Relaxed surfaces of Al2Zn3Se6 (C2)

Miller indices refer to the conventional cell with roughly a = 5.5 Å, b = 16.6 Å, c = 5.5 Å, beta = 90.2°. A slab's termination, or an adsorbate's site, needn't be the most stable one. Unless it was free, the lattice is the bulk crystal's, which may come from another functional.

A (021) slab (6 Al, 18 Se and 9 Zn atoms), relaxed in r2SCAN+rVV10 with the first 11 atoms held:
33
Lattice="5.5451 0 0 2.7688 9.9543 0 0 0 27.0014" pbc="T T F"
Se 1.309 1.818 11.604
Al 5.543 3.781 11.978
Se 6.911 5.74 12.337
Zn 5.541 7.781 12.645
Se 6.988 9.675 12.968
Al 2.771 1.525 13.517
Se 4.233 3.413 13.943
Zn 2.769 5.324 14.321
Se 4.171 7.322 14.657
Zn 2.767 9.359 14.963
Se 1.322 1.378 15.398
Se 4.222 8.701 6.821
Se 1.449 2.544 7.552
Al 0.387 0.468 7.886
Se 7.048 6.448 8.195
Zn 5.89 4.427 8.498
Al 5.522 8.225 8.744
Se 4.157 0.197 9.361
Zn 2.724 2.157 9.659
Se 4.115 4.156 10.037
Zn 2.711 6.248 10.325
Se 4.151 8.127 10.685
Se 6.889 4.984 16.222
Al 5.579 6.91 16.627
Se 6.828 8.954 16.913
Zn 2.644 1.037 17.472
Se 4.149 2.913 17.51
Al 2.763 4.715 18.247
Zn 3.102 8.708 18.455
Se 4.273 6.623 18.592
Zn 5.874 2.697 19.157
Se 1.396 0.555 19.478
Se 1.456 4.509 20.12

A (101) slab (12 Al, 36 Se and 18 Zn atoms), relaxed in r2SCAN+rVV10:
66
Lattice="7.8895 0 0 0 16.448 0 0 0 23.9232" pbc="T T F"
Se 3.788 14.734 6.32
Se 3.891 4.112 6.803
Se 7.782 9.711 6.838
Se 7.835 4.207 6.901
Se 3.961 9.553 6.895
Se 7.842 15.093 6.986
Al 1.886 8.774 7.418
Zn 5.858 3.007 7.528
Al 1.998 13.943 7.481
Zn 5.678 13.989 7.459
Zn 1.926 3.007 7.557
Zn 3.928 5.566 8.739
Se 5.914 6.981 8.845
Al 7.834 5.566 8.874
Zn 3.939 10.734 8.932
Zn 7.783 10.767 8.943
Al 7.826 0.008 9.03
Se 2.045 1.108 8.98
Se 5.736 1.132 8.965
Se 1.906 6.925 8.982
Se 1.942 12.296 9.149
Se 5.845 12.32 9.153
Se 3.902 4.115 10.841
Se 7.882 4.067 10.828
Al 5.884 8.244 10.911
Zn 1.982 2.556 10.964
Zn 5.857 2.579 10.963
Se 0.053 9.442 10.974
Se 3.835 9.448 10.984
Se 3.961 15.113 10.994
Zn 1.943 13.746 11.14
Al 5.9 13.72 11.118
Se 7.827 15.15 11.08
Zn 0.007 5.522 12.784
Al 3.939 5.496 12.805
Se 2.013 6.926 12.843
Se 1.897 1.218 12.95
Se 6.005 1.224 12.939
Se 5.879 6.889 12.93
Al 3.956 0.02 13.012
Zn 3.983 10.803 12.961
Zn 7.857 10.78 12.959
Se 1.958 12.291 13.096
Se 5.937 12.339 13.082
Se 0.008 4.072 14.774
Se 3.994 4.096 14.77
Al 2.014 8.232 14.893
Se 7.795 9.332 14.944
Se 0.044 15.149 14.941
Zn 2.057 2.543 14.98
Zn 5.901 2.51 14.991
Se 4.104 9.356 14.959
Al 2.006 13.79 15.049
Se 3.925 15.205 15.078
Zn 5.912 13.79 15.185
Al 7.841 5.719 16.442
Zn 0.024 11.231 16.366
Zn 3.981 11.231 16.396
Al 0.064 0.55 16.505
Zn 4.161 5.765 16.464
Se 1.998 6.869 16.937
Se 5.879 1.329 17.028
Se 2.004 12.431 17.023
Se 2.057 1.487 17.085
Se 5.949 12.336 17.12
Se 6.052 6.51 17.603

A (131) slab (8 Al, 24 Se and 12 Zn atoms), relaxed in r2SCAN+rVV10 with the first 12 atoms held:
44
Lattice="7.8895 0 0 -2.0396 10.1289 0 0 0 26.7435" pbc="T T F"
Se 1.884 7.923 11.156
Zn 1.995 0.987 13.372
Zn 5.94 0.985 13.371
Al 3.945 4.514 13.481
Zn 0 4.551 13.507
Al 5.895 7.882 13.475
Se 3.978 2.221 14.243
Se 0.07 8.838 14.168
Se 3.83 8.844 14.16
Se 0.012 2.206 14.265
Se 2.016 5.697 14.252
Se 5.873 5.622 14.356
Se 7.797 0.375 7.063
Al 0.038 2.731 7.566
Se 5.742 3.597 7.623
Se 2.05 3.703 7.634
Zn 5.856 6.017 7.734
Zn -0.167 9.29 7.788
Se 3.917 0.411 7.876
Se 0.125 6.942 7.852
Se 3.827 7.23 7.862
Al 4.02 9.564 8.431
Zn 1.967 3.309 10.022
Zn 5.85 3.309 10.098
Al 3.754 0.074 10.286
Al -0.018 6.793 10.264
Zn 3.872 6.789 10.287
Se 6.001 0.871 10.668
Se 1.739 1.057 10.899
Se -0.029 4.479 10.984
Se 3.898 4.461 11.016
Se 5.912 7.936 11.008
Zn -0.106 9.011 16.586
Zn 4.026 9 16.601
Al 1.979 5.552 16.716
Al -0.07 2.199 16.801
Zn 4.147 2.382 16.958
Se 1.956 10.111 17.438
Se 1.969 3.313 17.546
Se 6.082 3.553 17.474
Se 0.035 6.696 17.573
Se 3.92 6.681 17.604
Se -1.984 10.103 17.626
Zn 1.975 7.866 18.301

A (041) slab (8 Al, 24 Se and 12 Zn atoms), relaxed in r2SCAN+rVV10 with the first 16 atoms held:
44
Lattice="5.5451 0 0 2.7651 13.9087 0 0 0 26.7967" pbc="T T F"
Zn 2.773 1.549 11.272
Se 7.001 13.53 11.553
Al 5.539 11.608 11.78
Se 6.988 9.723 11.863
Zn 5.541 7.83 12.19
Se 1.366 5.804 12.579
Al 5.543 3.837 12.894
Se 1.309 1.861 13.194
Se 4.091 12.095 13.602
Zn 2.767 10.09 13.85
Se 4.171 8.068 14.24
Zn 2.769 6.072 14.588
Se 4.233 4.145 14.869
Al 2.771 2.222 15.096
Se 4.219 0.337 15.179
Zn 5.538 12.353 15.506
Se 4.05 3.073 6.865
Se 6.687 8.926 7.512
Se 7.142 12.853 7.537
Zn 3.304 1.093 7.706
Zn 5.884 10.948 8.325
Se 1.476 5.255 8.52
Zn 5.52 3.325 8.634
Al 5.821 7.258 8.787
Se 1.376 1.294 9.274
Al 2.797 13.22 9.552
Se 4.085 11.213 9.908
Se 4.045 7.575 10.312
Zn 2.832 5.464 10.501
Se 4.242 3.511 10.917
Se 6.958 10.341 15.922
Al 5.56 8.423 16.189
Se 6.796 6.358 16.536
Se 1.326 2.749 16.923
Zn 5.518 0.749 17.198
Se 4.146 12.599 17.553
Al 3.064 6.585 18.035
Zn 2.724 10.572 18.038
Se 4.269 8.627 18.227
Zn 3.062 2.907 18.51
Al 6.013 12.825 19.007
Se 3.95 4.937 19.299
Se 4.274 0.99 19.354
Se 6.902 10.96 19.941

A (150) slab (8 Al, 24 Se and 12 Zn atoms), relaxed in r2SCAN+rVV10 with the first 17 atoms held:
44
Lattice="5.6084 0 0 0.0092 16.1185 0 0 0 24.829" pbc="T T F"
Al 2.813 14.759 10.319
Zn 0.006 8.496 10.629
Se 4.221 0.487 10.864
Se 1.41 10.445 11.231
Al 2.806 2.419 11.253
Se 4.278 4.266 11.53
Zn 0.007 12.398 11.772
Zn 2.808 6.112 12.046
Se 1.397 14.353 12.201
Se 4.209 8.09 12.628
Se 1.334 1.776 13.008
Al 2.81 9.99 13.148
Zn 0.002 3.727 13.458
Se 4.227 11.836 13.693
Se 1.407 5.676 14.061
Al 2.812 13.768 14.082
Se 4.283 15.616 14.36
Se 4.386 1.595 6.841
Se 3.842 5.414 7.276
Se 1.246 11.142 7.315
Al 3.221 3.236 7.868
Zn 0.543 13.099 8.25
Se 1.562 15.223 8.363
Al 3.005 6.96 8.736
Se 4.26 8.936 8.688
Zn 5.568 0.93 8.791
Zn 2.801 10.888 9.003
Se 1.42 2.969 9.398
Se 4.2 12.824 9.83
Se 1.26 6.473 10.234
Zn 5.602 7.546 14.557
Zn 2.732 1.35 14.938
Se 1.419 9.554 15.118
Se 4.197 3.321 15.463
Se 1.192 13.243 15.789
Al 2.757 5.193 16.048
Zn 0.304 15.54 16.024
Se 4.358 6.972 16.606
Al 3.152 8.945 16.588
Zn 0.472 3.064 16.981
Zn 2.693 12.018 16.958
Se 1.595 0.973 17.121
Se 1.51 4.913 17.954
Se 3.961 10.511 18.061

A (130) slab (6 Al, 18 Se and 9 Zn atoms), relaxed in r2SCAN+rVV10 with the first 11 atoms held:
33
Lattice="5.6084 0 0 0.0055 11.6968 0 0 0 23.904" pbc="T T F"
Se 4.278 3.878 10.869
Zn 2.808 5.794 10.922
Al 2.806 2.018 11.047
Se 4.209 7.854 11.009
Se 4.221 0.05 11.136
Al 2.81 9.824 11.054
Se 1.334 1.82 12.904
Zn 0.002 3.821 12.87
Se 1.407 5.858 12.983
Zn 0.004 7.884 13.035
Se 1.393 9.884 12.978
Se 4.028 4.009 6.514
Se 4.37 0.186 6.901
Se 4.309 7.837 6.878
Zn 3.239 9.877 7.537
Al 3.241 2.135 7.639
Al 3.149 5.888 7.574
Se 1.385 2.171 9.043
Se 1.302 5.748 8.951
Zn 0.025 7.798 9.023
Se 1.402 9.838 9.038
Zn 5.563 0.165 9.129
Se 4.197 11.645 14.669
Se 4.161 3.895 14.843
Zn 2.735 1.839 15.024
Se 4.268 7.806 15.019
Al 2.802 5.916 15.065
Al 2.814 9.741 15.063
Zn 0.345 11.6 16.289
Zn 0.462 3.922 16.398
Se 1.463 5.95 16.914
Se 1.402 9.601 16.859
Se 1.425 1.883 17.032
